Relaxed crystal structures

AlNbI8 (Cmcm), relaxed in r2SCAN+rVV10:
{"group": "Cmcm", "cell": {"a": 8.892, "b": 19.5, "c": 9.262}, "sites": [["Al", "4c", 0, 0.1875, 0.25], ["Nb", "4c", 0, 0.3925, 0.25], ["I", "8f", 0, 0.1148, 0.0263], ["I", "8f", 0, 0.3694, 0.5373], ["I", "8g", 0.2245, 0.272, 0.25], ["I", "8g", 0.2257, 0.4785, 0.25]]}

LiNbIrAl (F-43m), relaxed in r2SCAN+rVV10:
{"group": "F-43m", "cell": {"a": 6.126}, "sites": [["Nb", "4a", 0, 0, 0], ["Al", "4b", 0.5, 0.5, 0.5], ["Ir", "4c", 0.25, 0.25, 0.25], ["Li", "4d", 0.75, 0.75, 0.75]]}

Al2Nb3SeI13 (P1), relaxed in r2SCAN+rVV10:
{"group": "P1", "cell": {"a": 7.571, "b": 7.597, "c": 14.641, "alpha": 99.79, "beta": 75.9, "gamma": 119.9}, "sites": [["Nb", "1a", 0.133, 0.867, 0], ["Nb", "1a", 0.1337, 0.2602, -0.0004], ["Nb", "1a", 0.7419, 0.8679, -0.0003], ["Se", "1a", 0.9495, 0.015, 0.1313], ["I", "1a", 0.4568, 0.0145, 0.1118], ["I", "1a", 0.9494, 0.505, 0.107], ["I", "1a", 0.4624, 0.511, 0.1085], ["I", "1a", 0.8863, 0.1511, 0.8678], ["I", "1a", 0.8904, 0.6474, 0.8666], ["I", "1a", 0.3951, 0.1502, 0.8678], ["I", "1a", 0.3776, 0.6511, 0.8982], ["I", "1a", 0.5691, 0.0119, 0.3779], ["I", "1a", 0.9256, 0.7013, 0.374], ["I", "1a", 0.2609, 0.3442, 0.3706], ["I", "1a", 0.1834, 0.051, 0.6082], ["I", "1a", 0.8235, 0.3679, 0.6134], ["I", "1a", 0.4914, 0.7285, 0.6222], ["Al", "1a", 0.5388, 0.0398, 0.5637], ["Al", "1a", 0.214, 0.0263, 0.4204]]}

Cs4NbAlSb4 (I222), relaxed in r2SCAN+rVV10:
{"group": "I222", "cell": {"a": 8.234, "b": 15.384, "c": 6.796}, "sites": [["Al", "2a", 0, 0, 0], ["Nb", "2c", 0, 0, 0.5], ["Sb", "8k", 0.1782, 0.0983, 0.2526], ["Cs", "8k", 0.1543, 0.3517, 0.2549]]}

Cs4NbAlAs4 (I222), relaxed in r2SCAN+rVV10:
{"group": "I222", "cell": {"a": 7.866, "b": 14.494, "c": 6.356}, "sites": [["Al", "2a", 0, 0, 0], ["Nb", "2c", 0, 0, 0.5], ["As", "8k", 0.1735, 0.0942, 0.2524], ["Cs", "8k", 0.149, 0.3482, 0.2543]]}

K4NbAlAs4 (I222), relaxed in r2SCAN+rVV10:
{"group": "I222", "cell": {"a": 7.292, "b": 13.334, "c": 6.213}, "sites": [["Al", "2a", 0, 0, 0], ["Nb", "2c", 0, 0, 0.5], ["As", "8k", 0.1894, 0.1029, 0.2517], ["K", "8k", 0.152, 0.3514, 0.2559]]}

K2Li2NbAlAs4 (C222), relaxed in r2SCAN:
{"group": "C222", "cell": {"a": 5.896, "b": 13.909, "c": 5.896}, "sites": [["Nb", "2a", 0, 0, 0], ["Li", "2b", 0, 0.5, 0], ["Al", "2c", 0.5, 0, 0.5], ["Li", "2d", 0, 0, 0.5], ["As", "8l", 0.2467, 0.1022, 0.2458], ["K", "4k", 0.25, 0.25, 0.7437]]}

Na4NbAlAs4 (I222), relaxed in r2SCAN:
{"group": "I222", "cell": {"a": 6.789, "b": 12.144, "c": 6.04}, "sites": [["Al", "2a", 0, 0, 0], ["Nb", "2c", 0, 0, 0.5], ["As", "8k", 0.209, 0.1125, 0.2517], ["Na", "8k", 0.1498, 0.355, 0.2579]]}

AlNbTe2I5 (C2/m), relaxed in r2SCAN+rVV10:
{"group": "C2/m", "cell": {"a": 7.304, "b": 12.684, "c": 15.49, "beta": 106.02}, "sites": [["Nb", "4g", 0, 0.1228, 0], ["Te", "4i", 0.3327, 0, 0.0608], ["Te", "4i", 0.0884, 0, 0.1597], ["I", "8j", 0.2492, 0.2895, 0.1116], ["I", "4i", 0.5915, 0, 0.3906], ["I", "8j", 0.0889, 0.1669, 0.3808], ["Al", "4i", 0.2621, 0, 0.4316]]}

AlNbTe2Br5 (C2/m), relaxed in r2SCAN+rVV10:
{"group": "C2/m", "cell": {"a": 6.775, "b": 12.231, "c": 15.43, "beta": 110.8}, "sites": [["Nb", "4g", 0, 0.1273, 0], ["Te", "4i", 0.3721, 0, 0.0714], ["Te", "4i", 0.1092, 0, 0.1639], ["Br", "8j", 0.2704, 0.2868, 0.1052], ["Br", "4i", 0.5792, 0, 0.4024], ["Br", "8j", 0.0751, 0.1579, 0.3835], ["Al", "4i", 0.2493, 0, 0.4302]]}

AlNbSe2I5 (C2/m), relaxed in rev-vdW-DF2:
{"group": "C2/m", "cell": {"a": 7.201, "b": 12.229, "c": 14.586, "beta": 101.69}, "sites": [["Nb", "4g", 0, 0.1216, 0], ["Se", "4i", 0.3018, 0, 0.0587], ["Se", "4i", 0.0768, 0, 0.1529], ["I", "8j", 0.2307, 0.2954, 0.1161], ["I", "4i", 0.6092, 0, 0.3839], ["I", "8j", 0.098, 0.1726, 0.3752], ["Al", "4i", 0.2694, 0, 0.4292]]}

AlNbS2I5 (C2/m), relaxed in rev-vdW-DF2:
{"group": "C2/m", "cell": {"a": 7.169, "b": 12.012, "c": 14.321, "beta": 100.41}, "sites": [["Nb", "4g", 0, 0.1207, 0], ["S", "4i", 0.2784, 0, 0.061], ["S", "4i", 0.0751, 0, 0.1442], ["I", "8j", 0.2237, 0.2994, 0.1168], ["I", "4i", 0.6153, 0, 0.3826], ["I", "8j", 0.1, 0.1741, 0.3724], ["Al", "4i", 0.2723, 0, 0.428]]}

AlNbSe2I5 (C2/m), relaxed in r2SCAN+rVV10:
{"group": "C2/m", "cell": {"a": 7.222, "b": 12.234, "c": 14.677, "beta": 101.81}, "sites": [["Nb", "4g", 0, 0.1209, 0], ["Se", "4i", 0.2995, 0, 0.0585], ["Se", "4i", 0.0796, 0, 0.1512], ["I", "8j", 0.2318, 0.2954, 0.1156], ["I", "4i", 0.6089, 0, 0.386], ["I", "8j", 0.1014, 0.171, 0.3757], ["Al", "4i", 0.2715, 0, 0.4297]]}
